Relaxed structures: CdS0.4375Te0.5625/Hg0.6875Cd0.3125Se0.8125Te0.1875 on Hg0.4375Zn0.5625Te(110)

Each layer is strained to the substrate's lattice, and an alloy is one quasirandom cell.

Bulk CdS0.4375Te0.5625, strained in its (110) plane (16 Cd, 7 S and 9 Te atoms), relaxed in r2SCAN+rVV10:
32
Lattice="8.8869 0 0 0 12.568 0 0 0 8.7456" pbc="T T T"
Cd 4.446 12.234 1.132
S 2.199 4.77 1.189
Te 6.681 4.775 1.172
S 2.194 10.958 1.176
S 6.7 10.965 1.207
Cd 0.01 12.371 1.241
Cd 0.16 6.322 1.252
Cd 4.277 6.291 1.262
Cd 2.069 3.089 3.127
Cd 6.662 9.253 3.133
S 0.069 1.466 3.214
Te 4.398 1.511 3.227
S 0.05 7.981 3.209
S 4.39 7.975 3.208
Cd 6.84 2.905 3.272
Cd 2.22 9.419 3.258
Cd 0.004 6.511 5.296
Cd 4.437 6.474 5.282
Cd 0.168 12.546 5.301
Te 2.2 4.762 5.401
Te 6.685 4.771 5.381
S 2.177 10.937 5.371
Te 6.695 10.962 5.39
Cd 4.265 12.404 5.444
Te 0.061 1.477 7.699
Te 4.382 1.481 7.713
Cd 6.668 3.121 7.65
Te 0.055 7.944 7.705
Te 4.386 7.949 7.702
Cd 2.201 9.732 7.652
Cd 2.215 3.308 7.831
Cd 6.679 9.561 7.83

Bulk Hg0.6875Cd0.3125Se0.8125Te0.1875, strained in its (110) plane (5 Cd, 11 Hg, 13 Se and 3 Te atoms), relaxed in r2SCAN+rVV10:
32
Lattice="8.8869 0 0 0 12.568 0 0 0 8.6988" pbc="T T T"
Cd 4.437 0.015 1.094
Se 2.257 4.736 1.125
Se 6.64 4.732 1.12
Hg 4.442 6.283 1.098
Se 2.269 11.015 1.132
Se 6.615 11.02 1.135
Hg 0.006 12.467 1.143
Cd 0.012 6.139 1.197
Se 0.011 1.598 3.241
Se 4.429 1.604 3.231
Se 0.029 7.851 3.234
Se 4.425 7.877 3.245
Cd 6.674 9.285 3.157
Hg 2.223 3.112 3.261
Hg 6.659 3.086 3.26
Cd 2.225 9.387 3.252
Hg 4.4 0.092 5.436
Se 6.634 4.731 5.393
Se 2.254 4.751 5.392
Hg 8.878 6.217 5.386
Hg 4.456 6.306 5.419
Se 2.276 10.998 5.387
Te 6.638 10.975 5.403
Hg 0.082 12.518 5.359
Te 0.017 1.612 7.617
Se 4.427 1.612 7.643
Hg 2.295 3.246 7.603
Hg 6.593 3.205 7.601
Se 4.415 7.855 7.621
Hg 2.266 9.496 7.609
Te 8.882 7.847 7.661
Cd 6.553 9.418 7.728

A superlattice of the two layers (42 Cd, 22 Hg, 14 S, 26 Se and 24 Te atoms), relaxed in r2SCAN:
128
Lattice="8.8869 0 0 0 12.568 0 0 0 34.8889" pbc="T T T"
Cd 4.438 12.312 0.963
S 2.225 4.775 1.139
Te 6.653 4.798 1.133
S 2.227 10.96 1.146
S 6.657 10.957 1.144
Cd 4.261 6.33 1.222
Cd 0.007 12.311 1.213
Cd 0.173 6.278 1.283
Te 4.402 1.519 3.125
Cd 2.068 3.088 3.063
Cd 6.653 9.281 3.11
S 0.071 1.458 3.17
Cd 6.85 2.904 3.215
S 0.046 8.006 3.186
S 4.387 7.998 3.174
Cd 2.226 9.448 3.24
Cd 4.432 6.468 5.224
Cd 0.167 0.003 5.275
Te 2.191 4.768 5.335
Te 6.686 4.775 5.33
Cd 0 6.525 5.266
S 2.179 10.967 5.347
Te 6.692 10.995 5.349
Cd 4.264 12.44 5.362
Cd 6.653 3.146 7.617
Te 4.388 7.953 7.636
Cd 2.209 9.743 7.615
Te 0.052 1.51 7.657
Te 4.376 1.498 7.655
Te 0.054 7.963 7.669
Cd 2.215 3.326 7.767
Cd 6.672 9.573 7.771
Cd 4.447 12.276 9.843
S 2.197 4.783 9.87
Te 6.677 4.774 9.906
Cd 4.278 6.297 9.934
S 2.197 10.987 9.872
S 6.691 10.985 9.887
Cd 0.002 12.383 9.922
Cd 0.15 6.326 9.951
Cd 2.069 3.093 11.804
Cd 6.658 9.266 11.807
S 0.068 1.476 11.9
S 0.049 8.004 11.9
S 4.388 7.994 11.873
Cd 2.223 9.443 11.946
Te 4.395 1.516 11.971
Cd 6.84 2.913 12.024
Cd 4.447 6.451 13.911
Cd 8.88 6.546 13.991
Cd 0.168 12.551 13.984
Te 2.188 4.79 14.055
Te 6.695 4.78 14.136
S 2.186 10.952 14.076
Te 6.697 10.978 14.057
Cd 4.276 12.424 14.216
Te 0.022 1.56 16.324
Te 4.421 7.946 16.319
Cd 2.205 9.689 16.323
Cd 2.237 3.284 16.449
Te 0.033 7.925 16.43
Te 4.424 1.527 16.478
Cd 6.652 3.243 16.496
Cd 6.686 9.589 16.489
Hg 4.436 6.262 18.556
Se 2.23 10.999 18.647
Hg 0.013 12.536 18.631
Se 2.224 4.73 18.655
Se 6.67 4.739 18.676
Cd 0.017 6.203 18.659
Se 6.657 11.025 18.696
Cd 4.429 12.495 18.792
Se 4.422 7.833 20.75
Cd 6.67 9.249 20.679
Se 0.011 1.587 20.776
Se 4.425 1.611 20.837
Hg 2.208 3.112 20.802
Hg 6.667 3.082 20.807
Se 0.025 7.823 20.763
Cd 2.222 9.349 20.751
Se 2.261 4.741 22.942
Se 6.633 4.72 22.94
Hg 8.881 6.197 22.92
Te 6.631 10.943 22.933
Se 2.286 10.969 22.892
Hg 0.084 12.474 22.883
Hg 4.408 0.074 23.025
Hg 4.462 6.31 22.956
Te 0.022 1.577 25.143
Hg 6.601 3.176 25.132
Hg 2.265 9.48 25.122
Se 4.42 1.604 25.208
Hg 2.279 3.242 25.155
Se 4.418 7.84 25.172
Te 8.883 7.834 25.19
Cd 6.555 9.405 25.273
Se 6.652 4.729 27.329
Cd 4.433 12.543 27.33
Se 2.256 4.725 27.382
Cd 0.021 6.146 27.433
Hg 4.446 6.272 27.355
Se 2.269 10.974 27.368
Se 6.622 10.994 27.389
Hg 0.017 12.448 27.377
Se 4.428 1.615 29.423
Hg 6.678 3.073 29.441
Cd 6.678 9.271 29.425
Se 0.016 1.57 29.491
Hg 2.207 3.113 29.528
Se 0.026 7.819 29.495
Se 4.431 7.847 29.518
Cd 2.223 9.35 29.495
Hg 4.413 0.113 31.603
Se 6.629 4.698 31.592
Se 2.289 11.002 31.597
Hg 0.085 12.508 31.629
Se 2.268 4.731 31.681
Hg 8.873 6.171 31.651
Hg 4.472 6.314 31.725
Te 6.633 10.964 31.668
Se 4.396 1.546 33.846
Hg 6.579 3.124 33.761
Hg 2.266 9.54 33.826
Te 0.025 1.547 33.921
Hg 2.275 3.233 33.894
Te 0.021 7.876 33.872
Se 4.396 7.872 33.923
Cd 6.561 9.412 34.008
